Relaxed structures: amorphous SiO2/HfO2 with an oxide layer of 75% Ac and 25% Cs

Each slab has the added oxide between SiO2 below and HfO2 above. Learned potentials melted, quenched and relaxed it. DFT then relaxed only its middle, for up to 12 steps.

A slab (Ac6Cs2Hf24O106Si24), relaxed in r2SCAN:
162
Lattice="10.5 0 0 0 10.5 0 0 0 30" pbc="T T F"
O 7.487 4.775 5.208
O 4.785 4.361 5.317
O 6.222 2.207 5.48
O 9.976 4.324 5.642
O 2.153 3.563 5.677
O 9.567 6.902 5.673
Si 6.265 3.812 5.766
O 1.538 8.068 5.894
O 0.274 1.742 5.967
Si 8.825 5.439 5.971
O 6.051 10.086 6.04
O 8.296 1.01 6.134
O 9.984 9.557 6.062
Si 0.625 3.317 6.212
Si 3.409 4.463 6.2
O 2.889 5.972 6.222
O 4.306 8.141 6.297
Si 10.488 8.053 6.411
Si 6.728 1.001 6.464
Si 9.77 0.587 6.555
Si 2.859 7.511 6.662
Si 5.507 8.925 7.043
O 6.395 3.799 7.387
O 8.242 5.737 7.458
O 6.797 7.999 7.481
O 3.838 4.085 7.734
O 0.604 3.731 7.766
O 6.477 1.127 8.092
O 0.049 7.833 8.063
O 9.853 0.628 8.162
O 2.609 7.785 8.246
Si 7.15 6.618 8.275
Si 5.287 4.387 8.396
O 4.895 9.647 8.362
O 5.663 5.964 8.463
Si 1.264 8.075 9.11
Si 5.905 0.105 9.192
O 1.405 1.752 9.3
Si 0.907 3.295 9.314
Si 0.345 0.526 9.407
O 1.182 9.67 9.56
O 7.636 7.099 9.756
O 5.457 3.746 9.89
O 7.152 9.807 9.874
O 4.91 0.939 10.132
O 2.002 4.156 10.141
O 10.1 3.434 10.316
O 1.08 7.168 10.365
O 7.731 2.57 10.522
O 9.891 0.84 10.684
Si 7.424 8.433 10.761
Si 9.215 2.271 11.142
Si 6.434 3.321 11.13
Si 4.488 1.344 11.62
Si 2.671 3.964 11.612
O 5.982 8.392 11.557
O 3.271 2.431 11.688
O 8.712 8.332 11.69
O 3.561 5.332 11.796
Ac 10.05 6.238 11.837
O 6.778 4.621 12.024
O 5.748 2.227 12.169
O 4.204 10.416 12.362
O 9.196 2.276 12.721
Si 5.085 9.022 12.749
Cs 0.979 9.918 12.762
O 1.605 4.022 12.875
Si 3.126 6.435 12.965
O 1.597 6.907 13.012
O 4.01 7.814 13.093
Si 7.084 4.948 13.614
O 8.65 5.356 13.672
O 5.917 9.45 14.036
O 3.321 5.444 14.307
O 6.164 6.056 14.321
Si 2.029 4.385 14.47
O 6.868 3.626 14.568
Ac 8.081 1.514 14.779
O 2.604 3.102 15.263
O 0.903 5.141 15.296
O 8.687 7.746 15.568
Ac 6.296 7.899 15.822
Cs 2.289 7.931 15.866
O 0.201 10.267 15.903
O 9.613 2.711 16.15
Ac 9.21 5.23 16.065
Ac 4.948 3.85 16.196
O 7.72 10.1 16.575
Hf 9.474 9.058 16.787
O 6.648 2.053 16.86
Ac 1.104 1.806 17.008
O 4.288 6.229 17.067
O 7.205 6.088 17.338
O 3.649 2.034 17.579
O 10.458 7.358 17.656
Hf 7.332 0.897 18.239
O 5.669 9.916 18.624
O 9.175 10.053 18.636
O 5.533 4.557 18.845
O 2.129 4.884 18.799
O 2.31 10.337 18.799
Hf 3.915 6.013 18.919
Hf 4.083 0.848 19.015
O 9.266 5.184 19.019
Hf 7.218 5.976 19.227
Hf 0.597 6.338 19.199
O 8.434 2.265 19.256
O 2.499 7.433 19.336
O 5.917 1.72 19.599
O 0.594 2.661 19.651
O 5.421 7.09 19.758
O 7.798 7.778 19.957
Hf 9.348 3.57 20.278
Hf 2.031 9.14 20.35
O 3.631 2.291 20.426
Hf 2.115 3.633 20.432
O 0.255 7.825 20.436
Hf 5.909 8.927 20.368
Hf 9.233 9.21 20.407
Hf 5.486 3.416 20.471
O 7.356 4.556 20.827
O 4.004 9.838 20.828
O 3.904 4.85 20.884
O 0.516 4.947 20.947
O 7.446 10.158 20.93
O 0.44 10.272 20.965
O 9.184 3.662 22.55
O 2.187 3.663 22.553
O 5.689 3.66 22.551
O 2.191 8.913 22.557
O 5.685 8.911 22.55
O 9.186 8.911 22.553
O 2.187 0.941 22.749
O 5.685 0.939 22.75
O 9.186 0.938 22.747
O 2.188 6.191 22.747
O 5.687 6.188 22.745
O 9.187 6.19 22.747
Hf 0.436 5.078 23.035
Hf 3.937 5.076 23.033
Hf 7.436 5.076 23.034
Hf 0.436 10.328 23.038
Hf 3.936 10.326 23.039
Hf 7.434 10.326 23.035
Hf 2.187 2.414 24.137
Hf 5.686 2.414 24.138
Hf 9.185 2.414 24.135
Hf 2.188 7.662 24.139
Hf 5.687 7.663 24.135
Hf 9.187 7.663 24.138
O 0.433 3.71 24.509
O 3.938 3.709 24.509
O 7.436 3.71 24.511
O 0.436 8.959 24.513
O 3.94 8.958 24.515
O 7.434 8.96 24.51
O 0.436 1.269 24.562
O 3.934 1.267 24.564
O 7.437 1.268 24.56
O 0.438 6.517 24.562
O 3.938 6.515 24.56
O 7.437 6.517 24.559

A slab (Ac6Cs2Hf24O106Si24), relaxed in r2SCAN:
162
Lattice="10.5 0 0 0 10.5 0 0 0 30" pbc="T T F"
O 8.751 1.072 5.189
O 0.899 1.515 5.306
O 9.747 3.645 5.396
O 7.981 8.925 5.466
O 6.188 0.344 5.666
O 3.649 1.097 5.721
O 9.071 6.394 5.673
Si 9.928 2.061 5.776
Si 7.746 10.481 5.906
O 7.373 4.471 6.045
Si 8.949 4.845 6.178
Si 2.13 1.106 6.304
Si 8.864 7.868 6.348
O 10.311 8.581 6.427
Si 5.07 1.144 6.519
O 5.533 2.681 6.685
O 1.906 10.106 6.881
Si 6.373 3.944 7.196
O 9.815 1.931 7.405
O 2.064 2.247 7.437
O 8.029 0.079 7.512
O 5.334 5.141 7.536
Si 0.784 9.171 7.564
O 9.45 4.824 7.735
O 8.181 7.773 7.833
O 4.922 0.519 8.019
O 1.421 7.861 8.249
Si 9.256 0.728 8.344
O 7.304 3.575 8.489
O 10.433 10.126 8.576
O 3.167 4.187 8.686
Si 4.35 5.271 8.805
Si 2.384 2.801 8.901
O 3.718 6.763 8.884
Si 8.55 4.453 9.048
Si 2.185 7.068 9.361
Si 8.396 7.441 9.475
Si 4.48 0.62 9.574
O 8.092 5.852 9.626
O 3.29 1.719 9.688
O 1.322 5.76 9.667
O 8.753 1.054 9.822
O 3.857 9.677 9.885
O 1.24 3.196 9.991
O 9.778 7.968 10.035
O 9.152 3.573 10.243
O 5.116 4.972 10.206
O 5.546 0.906 10.749
O 7.323 7.923 10.666
O 2.197 7.986 10.681
Si 1.405 4.623 10.79
Si 8.843 2.179 11.032
Si 3.467 8.854 11.203
Ac 0.124 9.726 11.488
O 2.851 4.634 11.555
Si 4.477 4.552 11.632
O 4.615 7.838 11.633
O 7.402 2.318 11.791
O 0.334 4.965 11.931
O 9.97 1.675 12.019
O 4.853 3.058 12.026
Si 5.88 1.784 12.106
Si 7.832 7.806 12.22
O 2.864 9.723 12.407
O 8.861 6.558 12.63
O 8.579 9.153 12.682
O 4.993 5.517 12.826
Si 10.456 6.239 12.898
O 0.817 7.584 12.895
Si 5.027 7.143 13.029
O 6.573 7.577 13.263
O 5.667 1.201 13.576
Cs 1.951 2.273 13.587
O 0.623 10.014 13.943
O 3.972 7.489 14.199
Hf 2.236 8.931 14.239
Cs 8.385 3.299 14.434
O 0.213 5.544 14.366
Ac 9.225 9.104 15.117
O 3.073 10.171 15.519
O 1.253 7.717 15.685
Si 0.5 6.232 15.843
O 7.982 0.685 15.994
Ac 4.976 1.144 16.013
O 6.583 5.366 16.116
O 3.771 3.193 16.32
Ac 4.22 5.824 16.313
O 9.47 6.56 16.326
O 1.538 5.29 16.626
O 0.166 10.424 16.896
O 4.592 8.28 17.242
Hf 7.965 5.565 17.384
O 9.24 3.992 17.52
O 8.404 8.982 17.53
Hf 8.921 0.413 17.678
Ac 2.117 9.22 17.819
Ac 1.798 3.129 17.897
O 3.237 1.141 18.46
O 7.406 1.514 18.766
O 4.002 6.253 18.779
O 10.245 1.875 18.851
O 7.015 4.336 18.869
O 7.111 6.83 18.869
O 10.28 7.156 18.982
Hf 5.206 8.03 19.088
Hf 8.606 3.169 19.252
Hf 8.611 8.234 19.403
O 3.897 9.284 19.795
O 6.699 9.272 19.835
O 1.706 4.67 19.868
O 9.111 10.107 19.902
O 1.469 10.05 20.038
Hf 3.373 0.608 20.394
Hf 7.049 0.582 20.537
O 8.989 4.652 20.528
Hf 0.156 5.954 20.522
Hf 0.137 0.828 20.591
Hf 6.757 5.482 20.593
Hf 3.453 5.584 20.574
O 5.102 4.443 20.797
O 5.256 1.371 20.899
O 1.829 1.914 21.018
O 5.3 6.988 20.976
O 8.689 1.886 21.055
O 1.854 6.939 21.09
O 8.767 7.15 21.105
O 0.026 0.615 22.683
O 3.527 0.61 22.681
O 7.031 0.609 22.681
O 0.033 5.866 22.688
O 3.525 5.858 22.686
O 7.027 5.86 22.683
O 0.029 3.143 22.874
O 3.528 3.136 22.878
O 7.03 3.136 22.877
O 0.03 8.392 22.877
O 3.528 8.385 22.88
O 7.03 8.386 22.878
Hf 1.776 2.025 23.163
Hf 5.278 2.023 23.165
Hf 8.78 2.023 23.167
Hf 1.778 7.273 23.172
Hf 5.278 7.272 23.169
Hf 8.78 7.274 23.168
Hf 0.029 4.609 24.269
Hf 3.528 4.608 24.269
Hf 7.029 4.607 24.267
Hf 0.03 9.861 24.267
Hf 3.53 9.859 24.265
Hf 7.03 9.859 24.266
O 1.777 0.653 24.636
O 5.278 0.651 24.638
O 8.777 0.652 24.642
O 1.779 5.902 24.648
O 5.277 5.901 24.641
O 8.776 5.901 24.639
O 1.777 3.459 24.693
O 5.279 3.459 24.691
O 8.781 3.46 24.695
O 1.779 8.713 24.696
O 5.279 8.71 24.692
O 8.78 8.71 24.694

A slab (Ac6Cs2Hf24O106Si24), relaxed in r2SCAN:
162
Lattice="10.5 0 0 0 10.5 0 0 0 31" pbc="T T F"
O 8.5 3.417 5.413
O 6.526 1.433 5.932
Si 7.221 2.867 6.333
O 3.839 0.305 6.501
O 5.876 3.805 6.546
Si 9.366 3.855 6.803
Si 5.399 0.698 6.898
O 0.466 3.497 7.023
O 9.153 5.465 6.955
O 6.089 9.77 7.166
O 1.533 9.385 7.353
Si 2.679 0.043 7.649
O 3.312 3.668 7.646
O 8.234 2.994 7.685
O 7.688 7.738 7.744
O 1.906 1.447 7.881
Si 1.785 3.06 7.948
Si 4.943 3.433 7.857
O 5.182 1.82 8.088
Si 8.811 6.591 8.076
O 10.291 7.312 8.268
Si 6.584 8.789 8.333
Si 1.046 8.331 8.531
O 5.672 4.279 9.036
O 2.461 7.602 8.975
O 5.242 8.067 8.956
O 3.459 9.999 8.995
O 8.081 5.749 9.274
O 1.367 3.552 9.444
O 7.314 9.8 9.382
Si 3.756 8.474 9.527
O 0.505 9.265 9.745
Si 6.954 4.753 9.898
O 7.904 3.519 10.346
Si 7.719 9.922 10.913
Si 1.699 3.352 11.047
O 8.448 0.861 11.058
O 6.048 1.771 11.085
O 6.309 5.551 11.15
O 3.956 8.508 11.134
Si 7.55 2.208 11.22
O 3.064 2.633 11.341
Si 0.035 9.225 11.298
O 8.926 8.916 11.354
O 1.607 4.853 11.745
O 6.448 9.496 11.833
O 0.477 2.575 11.878
O 0.641 7.97 12.123
O 0.475 0.004 12.153
Si 5.088 8.72 12.281
O 4.055 5.029 12.504
Cs 9.173 5.44 12.59
Si 5.572 5.675 12.617
O 7.899 2.744 12.721
Ac 4.846 2.567 12.945
O 5.539 7.291 12.887
Si 0.565 1.391 12.987
Si 2.51 5.191 13.073
O 2.55 6.791 13.343
O 4.471 9.66 13.464
Si 1.333 7.791 13.575
O 6.264 4.754 13.674
O 1.953 1.429 13.863
O 9.758 1.468 14.011
Si 8.291 2.26 14.211
O 2.01 9.09 14.227
O 2.04 4.468 14.416
O 0.235 7.213 14.614
Cs 7.931 9.136 14.645
Si 3.537 9.256 14.771
O 6.986 1.535 14.852
O 4.122 2.441 15.207
O 8.528 3.467 15.235
Si 2.783 1.599 15.311
O 4.245 8.156 15.651
O 3.358 0.062 15.75
Si 0.098 7.464 16.274
Ac 0.165 3.855 16.388
O 1.748 1.929 16.454
O 10.096 8.969 16.468
Hf 6.785 2.896 16.685
O 9.614 6.278 16.749
O 5.97 4.707 16.81
Ac 3.944 6.033 16.92
O 1.518 7.224 17.078
O 7.609 1.068 17.57
Ac 5.46 10.205 17.65
O 8.245 3.589 17.885
Ac 1.033 10.332 17.909
O 5.294 2.186 18.066
O 5.442 7.52 18.068
O 0.056 2.082 18.207
Ac 7.596 6.005 18.298
O 1.204 4.621 18.454
Hf 8.654 1.939 19.107
Hf 1.039 6.582 19.141
O 3.17 6.477 19.389
O 0.251 8.428 19.392
O 3.487 9.405 19.416
Hf 1.277 2.926 19.696
O 6.237 9.559 19.711
O 3.275 3.669 19.81
O 6.299 4.456 19.818
O 9.636 5.997 19.774
O 9.663 0.302 19.856
O 2.007 1.091 19.955
Hf 5.165 2.812 19.998
Hf 4.897 7.826 20.04
O 9.834 3.227 20.329
O 7.075 1.71 20.43
O 6.767 7.006 20.411
Hf 9.993 9.322 21.001
O 4.651 1.153 21.105
O 1.276 6.196 21.142
Hf 3.067 10.359 21.142
Hf 3.06 5.166 21.232
Hf 6.447 0.022 21.397
Hf 10.039 4.905 21.374
O 4.55 6.457 21.542
Hf 6.365 5.45 21.576
O 1.368 3.777 21.692
O 4.816 3.945 21.835
O 4.757 9.169 21.771
O 8.143 9.339 21.801
O 1.32 9.439 21.786
O 8.175 4.593 21.936
O 2.986 2.206 23.436
O 6.482 2.21 23.438
O 9.988 2.214 23.434
O 2.987 7.458 23.427
O 6.487 7.462 23.431
O 9.987 7.463 23.435
O 2.987 4.732 23.623
O 6.488 4.737 23.625
O 9.986 4.741 23.632
O 2.988 9.985 23.629
O 6.489 9.989 23.624
O 9.988 9.99 23.621
Hf 1.234 3.621 23.917
Hf 4.737 3.617 23.917
Hf 8.238 3.624 23.919
Hf 1.237 8.872 23.913
Hf 4.739 8.871 23.913
Hf 8.238 8.873 23.913
Hf 2.988 0.955 25.02
Hf 6.488 0.955 25.019
Hf 9.989 0.957 25.015
Hf 2.988 6.205 25.01
Hf 6.488 6.208 25.014
Hf 9.988 6.211 25.02
O 1.234 2.249 25.392
O 8.239 2.249 25.389
O 4.733 2.25 25.396
O 1.239 5.059 25.443
O 4.737 5.059 25.437
O 8.235 5.06 25.448
O 1.24 7.501 25.386
O 4.737 7.5 25.385
O 8.237 7.502 25.387
O 1.236 10.307 25.442
O 4.74 10.308 25.441
O 8.239 10.307 25.442

A slab (Ac6Cs2Hf24O106Si24), relaxed in r2SCAN:
162
Lattice="10.5 0 0 0 10.5 0 0 0 30" pbc="T T F"
O 1.021 2.878 5.281
O 8.848 3.365 5.261
O 9.662 0.844 5.411
O 3.728 3.622 5.446
O 8.934 8.699 5.408
O 1.872 5.429 5.467
O 8.555 5.945 5.49
O 5.6 1.878 5.749
O 6.349 4.383 5.742
Si 10.038 2.383 5.8
Si 2.183 3.877 5.876
Si 7.954 4.515 6.007
O 3.03 7.819 6.095
Si 8.817 10.15 6.143
Si 5.149 3.364 6.194
Si 9.135 7.288 6.209
O 4.617 9.996 6.263
O 7.244 10.468 6.26
Si 1.817 6.752 6.423
O 0.26 7.228 6.387
Si 5.798 0.552 6.639
Si 4.233 8.568 6.929
O 5.679 7.827 7.125
O 10.024 2.492 7.428
O 2.139 3.711 7.497
O 8.171 4.303 7.622
O 8.223 7.359 7.568
O 9.385 9.998 7.644
O 4.959 3.397 7.822
O 2.187 6.271 7.934
O 5.723 0.973 8.221
Si 6.803 7.678 8.294
Si 9.48 3.697 8.37
O 3.749 8.803 8.444
O 1.15 9.013 8.441
O 0.044 4.913 8.473
Si 1.66 4.864 8.529
Si 10.202 9.527 8.925
Si 5.194 2.278 8.994
O 6.916 9.103 9.028
O 6.422 6.602 9.44
Si 2.482 8.662 9.438
O 3.679 2.078 9.602
O 10.342 0.469 9.782
O 9.42 3.085 9.813
O 6.46 2.484 10.025
O 2.234 4.353 9.955
O 9.273 8.752 10.02
O 2.283 7.283 10.374
Si 7.704 9.187 10.431
Si 10.109 1.836 10.609
Si 2.645 2.885 10.594
O 2.958 9.444 10.836
O 7.264 0.1 11.028
O 1.153 2.265 11.012
Si 6.233 6.792 11.085
Si 7.2 1.698 11.291
O 4.752 7.427 11.363
O 7.28 8.035 11.467
Si 3.257 7.96 11.594
O 8.836 1.85 11.692
O 3.557 3.074 11.885
O 6.635 5.535 11.916
Cs 10.011 6.28 11.852
O 6.215 2.171 12.474
Si 4.643 2.505 13
O 2.81 7.718 13.126
O 3.971 1.094 13.467
O 4.758 3.647 14.057
Ac 7.031 4.518 14.16
Cs 1.743 3.851 14.271
O 9.463 5.168 14.431
O 4.521 9.149 14.45
Si 3.348 8.024 14.718
Si 4.614 0.299 14.758
O 6.133 0.678 14.948
O 7.361 6.483 15.608
O 3.897 6.801 15.633
O 2.115 8.519 15.636
Ac 7.306 9.052 15.633
O 9.63 8.15 15.694
O 8.689 0.367 15.918
Hf 9.385 6.247 16.037
O 3.707 0.51 16.079
O 0.221 2.446 16.352
O 6.523 3.921 16.373
O 0.969 5.591 16.58
Ac 0.323 10.22 16.655
Ac 7.592 2.01 17.21
Hf 2.248 7.016 17.249
Hf 0.386 3.795 17.639
Ac 5.852 5.907 17.552
O 6.16 10.317 17.68
O 9.157 5.071 17.757
Hf 4.097 10.364 17.919
O 7.345 7.922 18.108
O 2.164 0.317 18.305
O 0.957 8.052 18.259
O 3.85 8.426 18.447
O 3.137 5.656 18.453
O 9.19 10.347 18.705
O 1.923 3.182 18.778
O 9.561 2.79 18.93
O 6.96 4.519 19.244
Hf 7.375 9.528 19.212
O 4.294 1.271 19.407
O 7.173 1.238 19.687
Hf 8.947 4.674 19.849
Hf 2.264 1.526 19.907
O 0.429 5.205 19.857
Hf 2.323 4.897 20.134
O 5.215 6.507 20.231
Hf 9.167 1.323 20.424
O 0.563 0.738 20.502
Hf 4.178 8.212 20.517
Ac 0.488 8.743 20.507
O 5.691 9.567 20.476
Hf 5.601 1.265 20.901
Hf 6.199 5.015 21.001
O 2.872 9.823 21.024
O 2.786 3.139 21.122
O 5.622 3.14 21.146
O 8.041 6.093 21.051
O 2.69 6.732 21.061
O 8.465 9.946 21.093
O 8.457 3.131 21.155
O 4.37 1.277 22.741
O 9.617 1.274 22.722
O 4.368 4.775 22.74
O 9.618 4.769 22.725
O 4.37 8.271 22.74
O 9.618 8.274 22.723
O 1.842 1.273 22.928
O 7.089 1.27 22.925
O 1.843 4.769 22.931
O 7.088 4.771 22.919
O 1.845 8.274 22.93
O 7.089 8.27 22.916
Hf 2.96 3.021 23.227
Hf 8.207 3.021 23.203
Hf 2.961 6.522 23.224
Hf 8.208 6.521 23.203
Hf 2.958 10.024 23.223
Hf 8.206 10.02 23.202
Hf 0.365 1.27 24.311
Hf 5.625 1.269 24.323
Hf 0.369 4.768 24.313
Hf 5.625 4.77 24.32
Hf 0.369 8.271 24.311
Hf 5.627 8.268 24.318
O 1.517 3.018 24.748
O 4.331 3.025 24.7
O 6.773 3.022 24.736
O 9.575 3.02 24.678
O 1.516 6.521 24.74
O 4.329 6.522 24.7
O 6.774 6.521 24.734
O 9.576 6.522 24.678
O 1.515 10.021 24.744
O 4.329 10.024 24.695
O 6.773 10.015 24.736
O 9.573 10.026 24.677

A slab (Ac6Cs2Hf24O106Si24), relaxed in r2SCAN:
162
Lattice="10.5 0 0 0 10.5 0 0 0 30" pbc="T T F"
O 0.058 4.29 5.1
O 0.013 8.662 5.092
O 9.067 2.102 5.208
O 8.322 10.027 5.171
O 1.52 6.485 5.343
O 8.272 7.332 5.365
O 2.578 8.879 5.431
O 6.614 1.457 5.489
O 2.605 4.09 5.465
O 8.034 4.657 5.562
Si 9.034 8.709 5.741
Si 8.101 0.973 5.844
Si 9.26 3.594 5.769
Si 1.323 4.971 5.839
Si 1.286 8.006 5.82
O 4.25 2.17 5.949
O 4.821 10.1 5.855
O 4.728 7.453 5.986
Si 5.319 1.043 6.345
O 4.949 4.838 6.287
Si 3.943 8.838 6.282
Si 3.852 3.66 6.377
Si 8.076 6.075 6.369
Si 5.199 6.271 6.992
O 6.773 6.34 7.253
O 9.481 3.463 7.386
O 1.049 8.034 7.433
O 9.126 8.83 7.366
O 8.233 0.871 7.467
O 1.112 4.947 7.468
O 9.29 6.03 7.45
O 5.707 0.946 7.935
O 3.523 3.583 7.937
O 3.565 8.89 7.861
Si 10.117 4.784 8.09
O 4.507 6.543 8.439
Si 10.39 8.672 8.368
Si 7.152 0.854 8.686
O 1.491 1.993 8.714
O 0.293 10.148 8.823
Si 3.479 7.608 9.059
Si 2.707 3.033 9.223
O 7.682 2.18 9.586
O 10.366 5.119 9.599
O 2.053 6.924 9.603
Si 0.902 0.831 9.739
O 10.126 7.762 9.679
O 6.921 10.181 9.73
O 3.989 2.386 10.066
Si 0.564 6.504 10.135
O 2.187 4.11 10.364
O 4.217 8.048 10.398
O 10.155 1.53 10.518
Ac 4.508 10.388 10.606
O 2.041 0.309 10.706
Si 8.739 2.246 10.824
O 5.253 4.581 11.23
O 9.005 3.776 11.332
Si 4.634 3.154 11.411
O 0.132 6.201 11.677
O 5.628 1.974 11.898
Si 2.276 4.296 12.039
O 8.182 1.378 12.092
Si 9.929 4.775 12.249
Cs 8.87 8.744 12.41
O 3.349 3.122 12.462
Ac 4.976 6.609 12.474
O 0.784 3.928 12.635
O 2.839 5.686 12.57
O 3.892 9.342 12.795
Si 6.772 1.351 12.893
O 6.27 10.291 12.949
O 8.972 5.346 13.389
Cs 1.411 1.024 13.741
Si 5.016 9.627 13.879
O 6.86 2.01 14.296
O 6.421 5.346 14.26
O 5.671 8.287 14.516
Si 7.975 5.249 14.731
O 4.689 0.023 15.187
O 8.468 3.922 15.538
O 8.437 6.523 15.639
O 9.763 1.491 16.055
Hf 7.709 2.086 16.148
O 2.483 3.46 16.059
Ac 4.455 4.831 16.204
O 7.756 10.468 16.393
Hf 6.098 9.457 16.454
O 5.862 2.803 16.77
Ac 3.454 1.402 17.12
O 1.188 9.44 17.105
Ac 0.173 3.621 17.201
O 6.267 7.745 17.356
Hf 10.065 10.415 17.364
Hf 8.13 6.73 17.608
O 6.517 5.332 17.786
O 5.249 10.343 17.927
O 1.068 1.475 17.987
O 9.123 8.514 18.004
O 8.07 2.512 18.131
O 3.674 6.271 18.151
O 4.09 3.495 18.353
O 9.19 5.298 18.454
Hf 6.132 3.525 18.821
O 1.207 5.095 19.096
Hf 5.5 6.839 19.122
Ac 1.994 8.052 19.184
O 9.707 0.154 19.378
O 3.318 0.839 19.512
O 4.519 8.469 19.647
Hf 3.13 4.784 19.674
O 7.478 7.272 19.686
O 6.118 1.751 19.823
O 10.167 2.875 19.939
Hf 1.291 1.367 19.986
Hf 8.324 1.686 20.027
O 5.205 5.04 19.966
Hf 8.861 8.661 20.127
Hf 5.026 10.418 20.052
O 10.322 7.213 20.233
Hf 9.971 5.17 20.325
O 7.3 10.114 20.528
O 2.453 3.116 20.632
O 7.711 3.617 20.724
O 1.54 9.97 20.726
O 2.76 6.345 21.007
O 8.893 1.114 21.898
O 4.252 9.863 21.937
O 1.004 1.508 22.093
O 0.693 4.777 22.107
O 8.968 5.839 22.244
O 9.14 8.669 22.3
O 5.551 5.053 22.361
O 6.456 8.427 22.442
Hf 2.059 3.222 22.606
Hf 7.043 3.534 22.627
Hf 2.344 10.376 22.642
Hf 7.485 10.273 22.709
O 6.348 1.612 22.782
Hf 1.951 6.483 22.863
O 1.493 8.452 22.978
O 3.372 1.772 23.133
Hf 7.622 6.956 23.389
Hf 10.042 1.457 23.552
O 2.987 4.678 23.612
O 8.676 2.953 23.674
Hf 9.831 4.765 23.769
Hf 4.83 8.592 23.845
Hf 10.215 8.736 24.011
O 7.553 5.029 24.076
O 3.534 7.006 24.071
O 0.863 0.008 24.162
Hf 4.957 1.363 24.215
O 0.639 3.146 24.195
Hf 4.841 5.266 24.175
O 8.865 10.414 24.218
O 0.414 6.425 24.255
O 6.149 10.173 24.335
O 3.636 10.155 24.375
O 5.919 6.979 24.608
O 5.288 3.313 24.69
O 8.681 7.714 24.782

A slab (Ac6Cs2Hf24O106Si24), relaxed in r2SCAN:
162
Lattice="10.5 0 0 0 10.5 0 0 0 30" pbc="T T F"
O 4.976 3.59 5.379
O 7.311 4.863 5.431
O 5.118 6.359 5.44
O 6.064 8.851 5.492
O 5.819 0.955 5.581
O 8.28 0.032 5.712
O 8.697 2.614 5.686
O 0.345 1.408 5.758
O 3.318 1.573 5.858
Si 5.746 4.946 5.896
Si 4.845 2.131 6.131
O 3.46 8.271 6.095
Si 6.719 10.214 6.116
Si 8.514 4.124 6.243
O 9.864 5.05 6.189
Si 5.002 7.804 6.169
Si 9.296 1.217 6.262
Si 1.825 1.175 6.436
O 1.703 10.051 6.441
O 1.164 7.209 6.647
Si 2.095 8.552 6.921
Si 0.31 5.913 7.221
O 5.679 4.941 7.529
O 5.481 2.404 7.641
O 1.847 2.175 7.724
O 7.958 3.794 7.74
O 5.318 7.782 7.769
O 6.62 9.999 7.754
O 9.252 0.925 7.891
O 1.253 4.799 7.953
Si 6.4 3.652 8.213
O 9.771 6.56 8.246
O 2.117 8.838 8.52
Si 1.799 3.466 8.702
Si 5.643 9.071 8.703
O 8.858 8.914 8.92
O 4.357 10.012 9.021
Si 8.752 0.062 9.195
O 3.252 4.092 9.198
Si 9.652 7.627 9.489
Si 2.886 9.617 9.674
O 6.355 3.578 9.817
O 7.373 0.493 9.865
O 4.495 6.425 9.871
O 0.708 7.628 9.896
O 2.197 0.488 10.091
O 6.197 8.418 10.085
O 1.267 2.916 10.169
O 9.869 0.416 10.321
Si 3.612 5.154 10.366
Si 5.645 7.075 10.83
O 2.83 8.582 10.947
O 9.044 7.358 10.997
Si 1.828 1.672 11.132
O 2.309 5.866 11.055
O 6.713 5.875 11.097
Si 1.716 7.388 11.104
Si 6.174 4.335 11.274
O 4.541 4.428 11.484
Ac 6.186 0.932 11.771
Si 9.755 0.563 11.942
O 3.209 1.844 11.993
O 0.654 1.384 12.213
O 4.992 7.55 12.223
O 6.866 3.443 12.37
O 0.791 7.413 12.44
Si 9.703 7.938 12.418
Cs 9.866 4.415 12.523
O 9.799 9.543 12.486
O 8.475 1.292 12.565
O 6.619 9.37 13.346
Si 5.499 8.209 13.629
Si 3.434 2.093 13.667
O 8.886 7.42 13.656
O 5.055 1.793 13.895
O 2.716 3.465 14.046
O 6.272 7.013 14.43
Cs 2.784 6.236 14.464
O 4.313 8.759 14.528
O 2.769 0.969 14.632
Ac 7.499 2.57 14.845
Hf 8.037 8.797 15.002
O 9.694 1.849 15.316
O 8.156 4.804 15.401
O 9.74 9.233 15.635
O 7.383 0.105 15.827
O 5.38 4.403 15.777
Ac 4.6 0.13 16.022
Hf 6.71 5.851 15.966
Ac 1.41 2.565 16.06
O 7.47 7.711 16.665
Hf 9.556 0.424 16.782
O 2.539 4.823 16.973
O 1.012 0.353 17.122
O 3.651 2.141 17.286
Hf 4.413 3.921 17.453
O 9.198 2.05 18.004
O 5.519 6.19 18.138
O 5.009 9.214 18.056
O 6.096 3.074 18.204
O 0.113 6.356 18.437
Hf 6.643 7.97 18.455
O 9.472 9.681 18.489
O 1.103 3.138 18.642
Ac 1.266 8.825 18.623
Hf 1.667 5.132 18.742
O 3.548 4.319 19.369
O 2.734 6.782 19.412
O 7.005 9.641 19.613
O 3.018 10.246 19.592
Hf 9.851 2.734 19.713
O 7.833 7.027 19.655
O 8.412 4.208 19.88
Hf 6.78 2.978 19.995
Hf 4.506 6.097 20.016
Hf 4.895 9.86 19.999
Ac 2.764 2.043 20.113
Hf 9.494 6.211 20.118
O 8.157 1.483 20.342
Hf 8.816 10.123 20.255
O 5.372 1.256 20.546
O 5.308 7.919 20.523
O 0.283 1.052 20.573
O 0.429 4.625 20.571
O 10.41 8.081 20.606
O 5.702 4.556 20.689
O 9.449 2.803 22.25
O 4.2 6.3 22.245
O 9.447 6.305 22.245
O 4.198 9.816 22.243
O 9.446 9.815 22.241
O 4.198 2.807 22.251
O 1.473 2.805 22.449
O 6.723 2.802 22.439
O 1.47 6.302 22.442
O 6.722 6.298 22.446
O 1.471 9.806 22.439
O 6.72 9.801 22.443
Hf 0.355 1.055 22.734
Hf 5.604 1.052 22.731
Hf 5.605 4.548 22.736
Hf 0.357 4.552 22.737
Hf 0.358 8.055 22.729
Hf 5.611 8.05 22.733
Hf 2.941 2.803 23.837
Hf 8.188 2.799 23.832
Hf 2.943 6.302 23.828
Hf 8.193 6.299 23.831
Hf 2.942 9.807 23.826
Hf 8.193 9.804 23.828
O 4.231 1.055 24.205
O 9.48 1.052 24.206
O 4.233 4.554 24.209
O 9.48 4.554 24.205
O 4.234 8.056 24.198
O 9.485 8.056 24.198
O 1.789 1.052 24.26
O 7.037 1.052 24.257
O 7.041 4.548 24.261
O 1.792 4.556 24.263
O 7.046 8.05 24.257
O 1.796 8.055 24.251
